Relaxed structures from a DFT study of O2 adsorbed on amorphous SiO2 with 4.1 Si-CH3 per nm²

They can include metastable forms and reference structures, such as a clean host or a free molecule. Learned potentials proposed many of the starting structures, and made any amorphous part.

A slab (C6H24O56Si29, net moment 2 μB), relaxed in r2SCAN+rVV10 with the first 34 atoms held:
115
Lattice="12.0481 0 0 -0.1842 12.0409 0 0 0 28" pbc="T T F"
H 6.495 8.504 5
H 1.397 2.37 5.221
H 5.891 4.253 5.189
H 11.44 11.547 5.236
O 0.269 11.591 5.618
O 0.771 2.226 5.933
O 8.161 3.645 6.092
H 10.633 4.226 6.212
Si 6.606 3.958 6.436
Si 6.571 8.685 6.449
Si 0.771 0.764 6.654
O 7.192 10.182 6.744
H 2.94 4.14 6.884
Si 9.444 3.98 7.027
O 5.941 2.668 7.147
O 7.549 7.546 7.092
O 5.076 8.57 7.086
O 2.237 0.405 7.21
O 6.488 5.182 7.481
O 9.145 0.083 7.704
O 11.695 0.874 7.784
O 9.067 5.368 7.81
O 3.884 10.753 7.875
O 9.703 2.679 7.951
Si 7.654 6.183 7.968
Si 7.948 10.878 8
Si 3.326 0.06 8.346
Si 10.2 1.178 8.301
Si 4.285 9.267 8.312
O 8.806 9.659 8.647
O 2.967 8.441 8.835
O 6.863 11.426 9.101
O 5.329 9.28 9.562
O 2.308 11.819 9.685
Si 2.997 4.306 8.335
O 2.989 5.9 8.479
O 4.468 1.165 8.658
Si 5.356 2.518 8.665
O 4.367 3.745 8.985
O 1.779 3.63 9.171
O 7.333 6.454 9.528
Si 2.849 7.031 9.594
O 6.514 2.621 9.812
O 10.334 1.087 9.901
Si 9.224 9.486 10.203
O 1.421 6.817 10.338
O 10.703 10.051 10.439
O 11.709 3.272 10.581
O 4.147 7.028 10.581
Si 1.28 3.34 10.688
O 9.045 7.974 10.715
Si 7.105 11.454 10.711
O 9.016 3.142 10.819
Si 10.44 2.335 10.932
Si 4.982 8.397 10.915
Si 7.571 2.405 11.024
Si 7.707 7.088 10.964
Si 2.028 0.321 11.131
O 7.924 0.838 11.065
O 8.204 10.355 11.093
O 1.976 1.956 11.215
O 0.34 11.861 11.357
O 6.425 7.958 11.512
O 1.655 4.597 11.683
Si 11.457 10.615 11.75
O 5.884 11.217 11.743
Si 1.169 6.158 11.806
O 3.969 9.248 11.847
O 8.067 5.994 12.076
O 0.335 9.366 12.193
O 2.797 11.665 12.247
O 10.735 1.776 12.406
O 11.719 6.206 12.442
O 7.048 2.721 12.533
O 1.951 7.206 12.797
Si 3.385 10.307 12.931
O 10.413 11.2 12.864
H 10.396 4.312 13.189
H 8.909 3.454 13.286
Si 1.164 8.555 13.324
Si 5.999 11.183 13.404
Si 10.32 0.659 13.504
Si 8.57 5.847 13.63
H 7.122 9.07 13.69
H 8.322 10.349 13.712
C 9.469 4.241 13.759
O 6.213 0.664 13.928
O 8.76 0.977 13.853
Si 7.344 1.808 13.89
O 2.269 9.585 13.864
O 4.57 10.652 13.944
Si 11.327 6.653 14.002
O 9.734 6.957 14.007
C 7.321 10.083 14.04
O 0.061 8.048 14.386
H 6.299 5.441 14.472
H 6.741 7.141 14.605
C 7.112 6.121 14.73
H 0.358 0.693 14.78
H 9.716 3.954 14.779
H 11.908 4.388 14.914
C 11.349 0.831 15.016
H 7.29 10.081 15.132
C -0.072 5.427 15.229
C 7.102 2.753 15.448
H 0.981 5.661 15.399
H 11.226 1.816 15.468
H 6.062 3.084 15.494
H 7.741 3.615 15.596
H 11.075 0.08 15.76
H 7.358 5.985 15.785
H 11.465 5.534 16.188
H 7.258 2.059 16.277
O 9.937 3.26 17.519
O 9.418 4.341 17.644

A slab (C6H24O56Si29, net moment 2 μB), relaxed in r2SCAN+rVV10 with the first 34 atoms held:
115
Lattice="12.0481 0 0 -0.1842 12.0409 0 0 0 28" pbc="T T F"
H 6.495 8.504 5
H 1.397 2.37 5.221
H 5.891 4.253 5.189
H 11.44 11.547 5.236
O 0.269 11.591 5.618
O 0.771 2.226 5.933
O 8.161 3.645 6.092
H 10.633 4.226 6.212
Si 6.606 3.958 6.436
Si 6.571 8.685 6.449
Si 0.771 0.764 6.654
O 7.192 10.182 6.744
H 2.94 4.14 6.884
Si 9.444 3.98 7.027
O 5.941 2.668 7.147
O 7.549 7.546 7.092
O 5.076 8.57 7.086
O 2.237 0.405 7.21
O 6.488 5.182 7.481
O 9.145 0.083 7.704
O 11.695 0.874 7.784
O 9.067 5.368 7.81
O 3.884 10.753 7.875
O 9.703 2.679 7.951
Si 7.654 6.183 7.968
Si 7.948 10.878 8
Si 3.326 0.06 8.346
Si 10.2 1.178 8.301
Si 4.285 9.267 8.312
O 8.806 9.659 8.647
O 2.967 8.441 8.835
O 6.863 11.426 9.101
O 5.329 9.28 9.562
O 2.308 11.819 9.685
Si 2.997 4.306 8.335
O 2.988 5.9 8.48
O 4.468 1.165 8.658
Si 5.356 2.518 8.665
O 4.367 3.745 8.985
O 1.78 3.629 9.171
O 7.332 6.454 9.528
Si 2.849 7.031 9.595
O 6.513 2.619 9.813
O 10.334 1.087 9.901
Si 9.224 9.485 10.203
O 1.421 6.817 10.339
O 10.702 10.05 10.44
O 11.709 3.273 10.58
O 4.147 7.028 10.582
Si 1.28 3.34 10.688
O 9.045 7.973 10.715
Si 7.105 11.454 10.711
O 9.015 3.143 10.817
Si 10.439 2.337 10.93
Si 4.982 8.397 10.916
Si 7.572 2.405 11.024
Si 7.706 7.088 10.963
Si 2.027 0.32 11.131
O 7.925 0.837 11.068
O 8.203 10.354 11.093
O 1.975 1.955 11.215
O 0.339 11.859 11.358
O 6.425 7.958 11.512
O 1.655 4.597 11.682
O 5.883 11.217 11.741
Si 1.17 6.158 11.808
O 3.97 9.248 11.847
Si 11.455 10.614 11.751
O 8.066 5.992 12.074
O 0.331 9.364 12.198
O 2.796 11.665 12.247
O 10.733 1.778 12.404
O 11.721 6.205 12.446
O 7.054 2.721 12.535
O 1.952 7.206 12.798
Si 3.385 10.307 12.931
O 10.41 11.201 12.863
H 10.398 4.315 13.189
H 8.913 3.455 13.293
Si 1.164 8.554 13.326
Si 6 11.184 13.402
Si 10.324 0.661 13.504
Si 8.57 5.848 13.628
H 7.125 9.07 13.688
H 8.322 10.352 13.711
C 9.472 4.245 13.761
O 6.218 0.664 13.925
O 8.767 0.983 13.866
Si 7.348 1.809 13.893
O 2.269 9.585 13.864
O 4.57 10.654 13.944
Si 11.324 6.653 14.005
O 9.732 6.962 14.002
C 7.322 10.084 14.039
O 0.063 8.044 14.39
H 6.297 5.443 14.46
H 6.742 7.141 14.61
C 7.111 6.12 14.727
H 0.373 0.645 14.761
H 9.72 3.962 14.783
H 11.958 4.393 14.873
C 11.372 0.835 15.003
H 7.29 10.083 15.131
C 11.953 5.419 15.236
H 11.298 1.841 15.419
C 7.093 2.755 15.449
H 6.079 3.16 15.45
H 0.93 5.695 15.488
H 7.787 3.565 15.645
H 11.076 0.123 15.776
H 7.353 5.973 15.781
H 11.372 5.453 16.16
H 7.156 2.039 16.271
O 9.948 3.149 17.414
O 9.557 2.077 17.802

A slab (C6H24O56Si29, net moment 2 μB), relaxed in r2SCAN+rVV10 with the first 34 atoms held:
115
Lattice="12.0481 0 0 -0.1842 12.0409 0 0 0 28" pbc="T T F"
H 6.495 8.504 5
H 1.397 2.37 5.221
H 5.891 4.253 5.189
H 11.44 11.547 5.236
O 0.269 11.591 5.618
O 0.771 2.226 5.933
O 8.161 3.645 6.092
H 10.633 4.226 6.212
Si 6.606 3.958 6.436
Si 6.571 8.685 6.449
Si 0.771 0.764 6.654
O 7.192 10.182 6.744
H 2.94 4.14 6.884
Si 9.444 3.98 7.027
O 5.941 2.668 7.147
O 7.549 7.546 7.092
O 5.076 8.57 7.086
O 2.237 0.405 7.21
O 6.488 5.182 7.481
O 9.145 0.083 7.704
O 11.695 0.874 7.784
O 9.067 5.368 7.81
O 3.884 10.753 7.875
O 9.703 2.679 7.951
Si 7.654 6.183 7.968
Si 7.948 10.878 8
Si 3.326 0.06 8.346
Si 10.2 1.178 8.301
Si 4.285 9.267 8.312
O 8.806 9.659 8.647
O 2.967 8.441 8.835
O 6.863 11.426 9.101
O 5.329 9.28 9.562
O 2.308 11.819 9.685
Si 2.997 4.306 8.335
O 2.988 5.9 8.479
O 4.468 1.165 8.658
Si 5.356 2.518 8.665
O 4.367 3.745 8.985
O 1.78 3.631 9.171
O 7.332 6.454 9.528
Si 2.849 7.031 9.595
O 6.513 2.621 9.812
O 10.333 1.087 9.901
Si 9.224 9.486 10.204
O 1.421 6.817 10.339
O 10.702 10.05 10.44
O 11.71 3.273 10.581
O 4.147 7.029 10.582
Si 1.28 3.341 10.688
O 9.045 7.974 10.715
Si 7.105 11.454 10.711
O 9.015 3.143 10.818
Si 10.44 2.336 10.93
Si 4.982 8.397 10.916
Si 7.571 2.406 11.024
Si 7.706 7.088 10.964
Si 2.027 0.321 11.131
O 7.923 0.838 11.066
O 8.203 10.355 11.093
O 1.976 1.956 11.214
O 0.339 11.861 11.357
O 6.424 7.959 11.512
O 1.654 4.597 11.683
O 5.884 11.217 11.742
Si 1.169 6.159 11.807
O 3.969 9.248 11.847
Si 11.457 10.615 11.75
O 8.066 5.992 12.074
O 0.335 9.366 12.195
O 2.796 11.665 12.247
O 10.733 1.777 12.405
O 11.719 6.206 12.443
O 7.051 2.723 12.534
O 1.951 7.206 12.798
Si 3.385 10.308 12.931
O 10.412 11.201 12.864
H 10.396 4.313 13.19
H 8.912 3.452 13.296
Si 1.163 8.555 13.325
Si 5.999 11.185 13.403
Si 10.321 0.661 13.504
Si 8.568 5.847 13.628
H 7.12 9.071 13.696
H 8.322 10.35 13.71
C 9.471 4.243 13.763
O 6.214 0.666 13.925
O 8.762 0.979 13.859
Si 7.346 1.81 13.891
O 2.269 9.586 13.865
O 4.57 10.654 13.944
Si 11.324 6.654 14.002
O 9.731 6.96 14.002
C 7.321 10.086 14.041
O 0.059 8.047 14.387
H 6.297 5.44 14.464
H 6.739 7.138 14.606
C 7.11 6.119 14.727
H 0.364 0.666 14.77
H 9.72 3.964 14.785
H 11.946 4.393 14.882
C 11.36 0.837 15.009
H 7.292 10.089 15.133
C 11.961 5.422 15.232
H 11.266 1.837 15.435
C 7.096 2.755 15.447
H 6.075 3.143 15.46
H 0.947 5.689 15.46
H 7.777 3.577 15.633
H 11.07 0.111 15.771
H 7.354 5.978 15.782
H 11.4 5.476 16.167
H 7.18 2.043 16.272
O 9.931 3.297 17.447
O 9.562 2.258 17.933

A slab (C6H24O56Si29, net moment 2 μB), relaxed in r2SCAN+rVV10 with the first 34 atoms held:
115
Lattice="12.0481 0 0 -0.1842 12.0409 0 0 0 28" pbc="T T F"
H 6.495 8.504 5
H 1.397 2.37 5.221
H 5.891 4.253 5.189
H 11.44 11.547 5.236
O 0.269 11.591 5.618
O 0.771 2.226 5.933
O 8.161 3.645 6.092
H 10.633 4.226 6.212
Si 6.606 3.958 6.436
Si 6.571 8.685 6.449
Si 0.771 0.764 6.654
O 7.192 10.182 6.744
H 2.94 4.14 6.884
Si 9.444 3.98 7.027
O 5.941 2.668 7.147
O 7.549 7.546 7.092
O 5.076 8.57 7.086
O 2.237 0.405 7.21
O 6.488 5.182 7.481
O 9.145 0.083 7.704
O 11.695 0.874 7.784
O 9.067 5.368 7.81
O 3.884 10.753 7.875
O 9.703 2.679 7.951
Si 7.654 6.183 7.968
Si 7.948 10.878 8
Si 3.326 0.06 8.346
Si 10.2 1.178 8.301
Si 4.285 9.267 8.312
O 8.806 9.659 8.647
O 2.967 8.441 8.835
O 6.863 11.426 9.101
O 5.329 9.28 9.562
O 2.308 11.819 9.685
Si 2.998 4.306 8.335
O 2.989 5.9 8.479
O 4.468 1.165 8.658
Si 5.356 2.518 8.666
O 4.367 3.745 8.985
O 1.78 3.63 9.171
O 7.332 6.454 9.528
Si 2.849 7.031 9.595
O 6.513 2.619 9.813
O 10.333 1.087 9.901
Si 9.224 9.485 10.203
O 1.421 6.817 10.339
O 10.702 10.05 10.44
O 11.709 3.273 10.58
O 4.147 7.029 10.582
Si 1.28 3.341 10.688
O 9.045 7.974 10.715
Si 7.105 11.454 10.711
O 9.015 3.142 10.817
Si 10.44 2.336 10.93
Si 4.982 8.397 10.916
Si 7.572 2.405 11.025
Si 7.706 7.088 10.964
Si 2.027 0.321 11.131
O 7.925 0.838 11.068
O 8.203 10.354 11.093
O 1.975 1.956 11.215
O 0.339 11.86 11.358
O 6.425 7.958 11.512
O 1.654 4.597 11.683
O 5.883 11.218 11.742
Si 1.169 6.159 11.807
O 3.97 9.248 11.848
Si 11.456 10.614 11.751
O 8.066 5.992 12.074
O 0.333 9.366 12.196
O 2.796 11.665 12.247
O 10.733 1.777 12.404
O 11.72 6.206 12.443
O 7.053 2.721 12.535
O 1.952 7.206 12.797
Si 3.385 10.308 12.931
O 10.411 11.201 12.863
H 10.396 4.315 13.186
H 8.913 3.454 13.293
Si 1.164 8.554 13.325
Si 5.999 11.184 13.403
Si 10.324 0.661 13.504
Si 8.569 5.847 13.628
H 7.122 9.07 13.69
H 8.322 10.35 13.712
C 9.472 4.244 13.76
O 6.218 0.665 13.926
O 8.767 0.981 13.864
Si 7.348 1.809 13.894
O 2.269 9.585 13.865
O 4.57 10.655 13.945
Si 11.324 6.653 14.003
O 9.731 6.961 14.002
C 7.321 10.084 14.039
O 0.062 8.046 14.388
H 6.297 5.442 14.461
H 6.742 7.139 14.607
C 7.11 6.119 14.726
H 0.371 0.647 14.761
H 9.723 3.963 14.781
H 11.966 4.393 14.864
C 11.371 0.834 15.004
H 7.289 10.082 15.132
C 11.956 5.418 15.231
H 11.294 1.839 15.422
C 7.097 2.755 15.45
H 6.081 3.155 15.456
H 0.932 5.697 15.486
H 7.787 3.567 15.643
H 11.076 0.12 15.775
H 7.352 5.975 15.781
H 11.374 5.446 16.155
H 7.166 2.039 16.273
O 9.963 3.216 17.421
O 9.606 2.139 17.827

A slab (C6H24O56Si29), relaxed in r2SCAN+rVV10 with the first 34 atoms held:
115
Lattice="12.0481 0 0 -0.1842 12.0409 0 0 0 28" pbc="T T F"
H 6.495 8.504 5
H 1.397 2.37 5.221
H 5.891 4.253 5.189
H 11.44 11.547 5.236
O 0.269 11.591 5.618
O 0.771 2.226 5.933
O 8.161 3.645 6.092
H 10.633 4.226 6.212
Si 6.606 3.958 6.436
Si 6.571 8.685 6.449
Si 0.771 0.764 6.654
O 7.192 10.182 6.744
H 2.94 4.14 6.884
Si 9.444 3.98 7.027
O 5.941 2.668 7.147
O 7.549 7.546 7.092
O 5.076 8.57 7.086
O 2.237 0.405 7.21
O 6.488 5.182 7.481
O 9.145 0.083 7.704
O 11.695 0.874 7.784
O 9.067 5.368 7.81
O 3.884 10.753 7.875
O 9.703 2.679 7.951
Si 7.654 6.183 7.968
Si 7.948 10.878 8
Si 3.326 0.06 8.346
Si 10.2 1.178 8.301
Si 4.285 9.267 8.312
O 8.806 9.659 8.647
O 2.967 8.441 8.835
O 6.863 11.426 9.101
O 5.329 9.28 9.562
O 2.308 11.819 9.685
Si 2.997 4.306 8.335
O 2.991 5.901 8.479
O 4.468 1.165 8.659
Si 5.356 2.518 8.666
O 4.367 3.746 8.985
O 1.78 3.63 9.17
O 7.329 6.458 9.526
Si 2.846 7.03 9.595
O 6.513 2.622 9.813
O 10.336 1.089 9.9
Si 9.223 9.487 10.204
O 1.42 6.808 10.341
O 10.701 10.05 10.446
O 11.71 3.278 10.579
O 4.145 7.032 10.584
Si 1.281 3.342 10.687
O 9.044 7.975 10.718
Si 7.106 11.458 10.711
O 9.017 3.145 10.814
Si 10.441 2.34 10.929
Si 4.981 8.399 10.916
Si 7.573 2.409 11.024
Si 7.704 7.089 10.962
Si 2.03 0.322 11.131
O 7.927 0.841 11.064
O 8.202 10.356 11.093
O 1.974 1.955 11.211
O 0.346 11.852 11.364
O 6.424 7.96 11.514
O 1.664 4.594 11.681
O 5.887 11.226 11.746
Si 1.189 6.153 11.818
O 3.976 9.255 11.85
Si 11.453 10.616 11.758
O 8.061 5.988 12.066
O 0.317 9.359 12.213
O 2.805 11.672 12.246
O 10.737 1.776 12.399
O 7.054 2.725 12.535
O 11.734 6.214 12.453
O 1.981 7.226 12.771
Si 3.395 10.318 12.931
O 10.414 11.204 12.872
H 10.41 4.318 13.174
H 8.923 3.456 13.286
Si 1.186 8.555 13.315
Si 6.005 11.195 13.407
Si 10.328 0.669 13.508
Si 8.565 5.836 13.618
C 9.486 4.246 13.748
H 7.122 9.078 13.696
H 8.326 10.354 13.71
O 6.22 0.674 13.933
O 8.767 0.979 13.855
Si 7.356 1.815 13.894
O 2.276 9.595 13.863
O 4.576 10.662 13.948
Si 11.29 6.701 13.965
O 9.709 6.988 13.982
C 7.326 10.092 14.042
O 0.104 8.015 14.395
H 6.301 5.42 14.458
H 6.73 7.124 14.585
C 7.107 6.108 14.718
H 0.37 0.689 14.771
H 9.759 3.976 14.765
O 0.969 5.216 14.832
C 11.366 0.855 15.011
O 11.609 5.545 15.114
H 7.299 10.093 15.134
H 11.27 1.859 15.428
C 7.128 2.756 15.457
H 6.117 3.168 15.481
H 7.832 3.558 15.646
H 2.743 5.356 15.706
H 11.081 0.133 15.778
H 7.352 5.978 15.773
C 1.717 5.627 15.961
H 1.642 6.705 16.117
H 7.201 2.034 16.273
H 1.394 5.086 16.853

A slab (C6H24O56Si29, net moment 2 μB), relaxed in r2SCAN+rVV10 with the first 34 atoms held:
115
Lattice="12.0481 0 0 -0.1842 12.0409 0 0 0 28" pbc="T T F"
H 6.495 8.504 5
H 1.397 2.37 5.221
H 5.891 4.253 5.189
H 11.44 11.547 5.236
O 0.269 11.591 5.618
O 0.771 2.226 5.933
O 8.161 3.645 6.092
H 10.633 4.226 6.212
Si 6.606 3.958 6.436
Si 6.571 8.685 6.449
Si 0.771 0.764 6.654
O 7.192 10.182 6.744
H 2.94 4.14 6.884
Si 9.444 3.98 7.027
O 5.941 2.668 7.147
O 7.549 7.546 7.092
O 5.076 8.57 7.086
O 2.237 0.405 7.21
O 6.488 5.182 7.481
O 9.145 0.083 7.704
O 11.695 0.874 7.784
O 9.067 5.368 7.81
O 3.884 10.753 7.875
O 9.703 2.679 7.951
Si 7.654 6.183 7.968
Si 7.948 10.878 8
Si 3.326 0.06 8.346
Si 10.2 1.178 8.301
Si 4.285 9.267 8.312
O 8.806 9.659 8.647
O 2.967 8.441 8.835
O 6.863 11.426 9.101
O 5.329 9.28 9.562
O 2.308 11.819 9.685
Si 2.998 4.306 8.335
O 2.994 5.9 8.478
O 4.469 1.164 8.659
Si 5.356 2.518 8.666
O 4.366 3.744 8.985
O 1.778 3.634 9.171
O 7.334 6.454 9.528
Si 2.851 7.03 9.593
O 6.514 2.622 9.814
O 10.335 1.087 9.901
Si 9.223 9.486 10.203
O 1.423 6.815 10.336
O 10.701 10.054 10.434
O 11.71 3.274 10.585
O 4.148 7.029 10.583
Si 1.281 3.343 10.688
O 9.046 7.975 10.716
Si 7.104 11.454 10.711
O 9.018 3.141 10.819
Si 10.441 2.334 10.932
Si 4.983 8.398 10.917
Si 7.572 2.406 11.025
Si 7.708 7.087 10.965
Si 2.028 0.323 11.13
O 7.924 0.838 11.064
O 8.202 10.354 11.093
O 1.975 1.957 11.213
O 0.343 11.857 11.36
O 6.425 7.958 11.513
O 1.659 4.597 11.683
Si 11.457 10.611 11.747
O 5.884 11.22 11.745
Si 1.175 6.16 11.805
O 3.972 9.25 11.85
O 8.069 5.992 12.075
O 0.328 9.356 12.186
O 2.803 11.672 12.243
O 10.737 1.77 12.405
O 11.726 6.207 12.441
O 7.055 2.722 12.536
O 1.956 7.209 12.794
Si 3.384 10.313 12.928
O 10.414 11.193 12.863
H 10.412 4.309 13.161
H 8.933 3.44 13.286
Si 1.162 8.556 13.32
Si 5.995 11.187 13.407
Si 10.321 0.652 13.503
Si 8.584 5.835 13.624
C 9.493 4.235 13.744
H 7.095 9.066 13.704
H 8.312 10.331 13.713
O 8.761 0.967 13.848
O 6.212 0.668 13.93
Si 7.35 1.806 13.892
O 2.259 9.598 13.855
O 4.564 10.66 13.947
Si 11.334 6.649 14.003
O 9.741 6.952 14.003
C 7.309 10.079 14.046
O 0.067 8.044 14.388
H 6.303 5.46 14.463
C 7.14 6.103 14.74
H 6.805 7.138 14.651
H 0.359 0.707 14.779
H 9.756 3.957 14.762
H -0.043 4.391 14.837
C 11.347 0.822 15.017
O 4.229 7.591 15.044
H 7.282 10.085 15.139
C -0.075 5.409 15.222
H 11.206 1.798 15.485
C 7.13 2.747 15.456
H 6.12 3.16 15.485
H 0.942 5.702 15.491
H 7.835 3.549 15.641
H 11.087 0.054 15.748
O 3.276 7.283 15.714
H 7.385 5.926 15.789
H 11.383 5.41 16.141
H 7.207 2.025 16.273

A slab (C6H24O56Si29), relaxed in r2SCAN+rVV10 with the first 34 atoms held:
115
Lattice="12.0481 0 0 -0.1842 12.0409 0 0 0 28" pbc="T T F"
H 6.495 8.504 5
H 1.397 2.37 5.221
H 5.891 4.253 5.189
H 11.44 11.547 5.236
O 0.269 11.591 5.618
O 0.771 2.226 5.933
O 8.161 3.645 6.092
H 10.633 4.226 6.212
Si 6.606 3.958 6.436
Si 6.571 8.685 6.449
Si 0.771 0.764 6.654
O 7.192 10.182 6.744
H 2.94 4.14 6.884
Si 9.444 3.98 7.027
O 5.941 2.668 7.147
O 7.549 7.546 7.092
O 5.076 8.57 7.086
O 2.237 0.405 7.21
O 6.488 5.182 7.481
O 9.145 0.083 7.704
O 11.695 0.874 7.784
O 9.067 5.368 7.81
O 3.884 10.753 7.875
O 9.703 2.679 7.951
Si 7.654 6.183 7.968
Si 7.948 10.878 8
Si 3.326 0.06 8.346
Si 10.2 1.178 8.301
Si 4.285 9.267 8.312
O 8.806 9.659 8.647
O 2.967 8.441 8.835
O 6.863 11.426 9.101
O 5.329 9.28 9.562
O 2.308 11.819 9.685
Si 2.994 4.305 8.334
O 2.986 5.899 8.476
O 4.469 1.164 8.657
Si 5.353 2.519 8.664
O 4.364 3.745 8.985
O 1.776 3.628 9.169
O 7.332 6.451 9.528
Si 2.847 7.029 9.591
O 6.512 2.622 9.808
O 10.329 1.087 9.9
Si 9.216 9.486 10.208
O 1.418 6.816 10.333
O 10.692 10.048 10.462
O 11.709 3.271 10.583
O 4.146 7.025 10.578
Si 1.282 3.337 10.687
O 9.04 7.974 10.716
Si 7.098 11.458 10.711
O 9.013 3.144 10.816
Si 10.437 2.339 10.924
Si 4.983 8.392 10.913
Si 7.567 2.41 11.021
Si 7.706 7.082 10.965
Si 2.018 0.319 11.131
O 7.921 0.842 11.067
O 8.195 10.357 11.096
O 1.977 1.953 11.21
O 0.325 11.864 11.331
O 6.424 7.953 11.513
O 1.657 4.595 11.677
O 5.875 11.23 11.742
Si 1.167 6.154 11.8
O 3.976 9.244 11.848
Si 11.459 10.622 11.76
O 8.069 5.987 12.073
O 0.337 9.378 12.214
O 2.776 11.648 12.247
O 10.723 1.77 12.397
O 11.719 6.204 12.436
O 7.038 2.733 12.527
O 1.952 7.2 12.789
Si 3.381 10.299 12.927
O 10.422 11.211 12.887
H 10.393 4.305 13.169
H 8.911 3.445 13.282
Si 1.165 8.543 13.327
Si 5.983 11.202 13.404
Si 10.264 0.663 13.468
Si 8.573 5.836 13.628
H 7.092 9.088 13.711
H 8.306 10.354 13.714
O 8.726 0.973 13.841
C 9.474 4.231 13.751
O 6.184 0.686 13.923
Si 7.319 1.826 13.889
O 2.283 9.56 13.87
O 4.556 10.666 13.945
Si 11.329 6.636 14.002
O 9.737 6.947 14.004
C 7.303 10.104 14.047
O 0.065 8.031 14.39
H 6.297 5.438 14.459
O 0.406 0.652 14.63
H 6.747 7.135 14.598
C 7.112 6.113 14.724
H 9.739 3.935 14.764
O 11.029 0.9 14.911
H 11.967 4.368 14.856
H 7.277 10.116 15.14
C -0.08 5.394 15.218
H 1.706 11.645 15.438
C 7.105 2.761 15.455
H 6.087 3.153 15.498
H 0.949 5.668 15.459
H 0.123 10.819 15.527
H 7.798 3.574 15.632
C 0.639 11.778 15.624
H 7.351 5.974 15.779
H 11.399 5.427 16.15
H 7.209 2.038 16.268
H 0.663 0.158 16.619

A slab (C6H24O56Si29), relaxed in r2SCAN+rVV10 with the first 34 atoms held:
115
Lattice="12.0481 0 0 -0.1842 12.0409 0 0 0 28" pbc="T T F"
H 6.495 8.504 5
H 1.397 2.37 5.221
H 5.891 4.253 5.189
H 11.44 11.547 5.236
O 0.269 11.591 5.618
O 0.771 2.226 5.933
O 8.161 3.645 6.092
H 10.633 4.226 6.212
Si 6.606 3.958 6.436
Si 6.571 8.685 6.449
Si 0.771 0.764 6.654
O 7.192 10.182 6.744
H 2.94 4.14 6.884
Si 9.444 3.98 7.027
O 5.941 2.668 7.147
O 7.549 7.546 7.092
O 5.076 8.57 7.086
O 2.237 0.405 7.21
O 6.488 5.182 7.481
O 9.145 0.083 7.704
O 11.695 0.874 7.784
O 9.067 5.368 7.81
O 3.884 10.753 7.875
O 9.703 2.679 7.951
Si 7.654 6.183 7.968
Si 7.948 10.878 8
Si 3.326 0.06 8.346
Si 10.2 1.178 8.301
Si 4.285 9.267 8.312
O 8.806 9.659 8.647
O 2.967 8.441 8.835
O 6.863 11.426 9.101
O 5.329 9.28 9.562
O 2.308 11.819 9.685
Si 2.994 4.305 8.334
O 2.986 5.899 8.476
O 4.469 1.165 8.657
Si 5.353 2.519 8.664
O 4.364 3.745 8.984
O 1.776 3.628 9.168
O 7.33 6.452 9.528
Si 2.847 7.03 9.592
O 6.512 2.622 9.809
O 10.328 1.087 9.9
Si 9.216 9.485 10.208
O 1.417 6.817 10.333
O 10.691 10.048 10.463
O 11.709 3.272 10.58
O 4.146 7.026 10.578
Si 1.281 3.337 10.686
O 9.039 7.974 10.717
Si 7.098 11.458 10.711
O 9.012 3.145 10.814
Si 10.436 2.34 10.922
Si 4.983 8.392 10.913
Si 7.567 2.41 11.021
Si 7.705 7.082 10.965
Si 2.017 0.32 11.13
O 7.921 0.842 11.067
O 8.194 10.356 11.096
O 1.977 1.954 11.21
O 0.324 11.865 11.327
O 6.423 7.953 11.513
O 1.656 4.596 11.675
O 5.875 11.23 11.742
Si 1.167 6.154 11.8
O 3.975 9.246 11.847
Si 11.46 10.623 11.759
O 8.068 5.986 12.072
O 0.341 9.38 12.211
O 2.773 11.649 12.248
O 10.723 1.772 12.395
O 11.718 6.205 12.435
O 7.04 2.732 12.527
O 1.951 7.2 12.789
Si 3.379 10.299 12.927
O 10.426 11.213 12.889
H 10.395 4.307 13.166
H 8.916 3.443 13.278
Si 1.165 8.544 13.326
Si 5.983 11.203 13.404
Si 10.266 0.665 13.467
Si 8.573 5.833 13.627
C 9.477 4.23 13.748
H 7.089 9.087 13.715
H 8.304 10.352 13.711
O 8.727 0.972 13.841
O 6.185 0.686 13.923
Si 7.321 1.826 13.89
O 2.283 9.559 13.87
O 4.555 10.668 13.944
Si 11.327 6.637 14.001
O 9.735 6.947 14.003
C 7.302 10.104 14.048
O 0.063 8.033 14.388
H 6.298 5.433 14.456
O 0.415 0.689 14.61
H 6.746 7.13 14.596
C 7.112 6.109 14.722
H 9.744 3.934 14.761
O 11.035 0.907 14.906
H 11.966 4.37 14.856
H 7.279 10.119 15.14
C -0.081 5.396 15.217
H 1.746 11.717 15.403
C 7.11 2.759 15.456
H 6.093 3.155 15.5
H 0.948 5.67 15.459
H 0.183 10.858 15.512
H 7.806 3.57 15.634
C 0.68 11.827 15.602
H 7.35 5.97 15.777
H 11.399 5.428 16.15
H 7.212 2.035 16.268
H 0.705 0.206 16.597
